Relaxed structures: HfSSe on Mo0.75W0.25S2

In the stack, the two sheets are strained by up to about 3% to share a cell.

The stack (Hf13Mo12S45Se13W4), relaxed in r2SCAN+rVV10:
87
Lattice="13.0039 0 0 -6.502 11.2617 0 0 0 23.5132" pbc="T T F"
S 0.005 1.879 7.024
S 3.246 1.88 7.025
S 6.507 1.878 7.026
S 9.748 1.88 7.025
S -1.627 4.693 7.024
S 1.627 4.687 7.026
S 4.875 4.693 7.024
S 8.129 4.687 7.026
S -3.245 7.509 7.025
S -0.004 7.51 7.026
S 3.256 7.508 7.025
S 6.498 7.51 7.023
S -4.877 10.325 7.02
S -1.624 10.318 7.025
S 1.624 10.324 7.023
S 4.877 10.318 7.023
Mo -1.628 2.823 8.558
W 1.624 2.816 8.558
Mo 4.877 2.823 8.56
W 8.127 2.815 8.56
Mo -3.244 5.628 8.56
Mo -0.007 5.627 8.56
Mo 3.257 5.626 8.56
Mo 6.497 5.626 8.558
W -1.624 8.448 8.558
W 4.878 8.444 8.555
Mo -4.875 8.455 8.554
Mo 1.626 8.452 8.559
Mo -6.497 11.258 8.554
Mo -3.257 11.26 8.556
Mo 0.007 11.259 8.56
Mo 3.244 11.257 8.557
S 0 1.879 10.086
S 3.242 1.882 10.09
S 6.507 1.88 10.095
S 9.747 1.876 10.091
S -1.627 4.693 10.096
S 1.623 4.685 10.095
S 4.878 4.692 10.095
S 8.13 4.688 10.093
S -3.244 7.516 10.089
S -0.004 7.511 10.095
S 3.26 7.508 10.09
S 6.502 7.512 10.084
S -4.877 10.326 10.083
S -1.627 10.321 10.09
S 1.627 10.32 10.094
S 4.876 10.313 10.082
Se 7.812 0.461 13.486
Se 4.315 1.324 13.488
Se 0.815 2.193 13.491
Se 10.314 3.06 13.486
Se 6.81 3.923 13.485
Se 3.31 4.791 13.485
Se -0.189 5.656 13.484
Se -3.693 6.519 13.489
Se 5.807 7.388 13.493
Se 2.307 8.258 13.487
Se -1.19 9.118 13.486
Se -4.69 9.985 13.496
Se 4.811 10.858 13.495
Hf 0.31 0.171 15.126
Hf 9.812 1.037 15.126
Hf 6.312 1.903 15.127
Hf 2.811 2.769 15.126
Hf -0.69 3.636 15.125
Hf 8.812 4.501 15.126
Hf 5.311 5.367 15.126
Hf 1.81 6.234 15.125
Hf -1.69 7.1 15.125
Hf 7.812 7.966 15.126
Hf 4.31 8.833 15.126
Hf 0.81 9.699 15.126
Hf -2.69 10.565 15.126
S 2.311 0.747 16.548
S 11.812 1.615 16.549
S 8.313 2.481 16.549
S 4.813 3.346 16.548
S 1.311 4.214 16.548
S -2.189 5.078 16.548
S 7.311 5.945 16.548
S 3.81 6.812 16.548
S 0.308 7.677 16.548
S -3.189 8.544 16.548
S 6.311 9.412 16.548
S 2.809 10.277 16.548
S -0.692 11.143 16.548
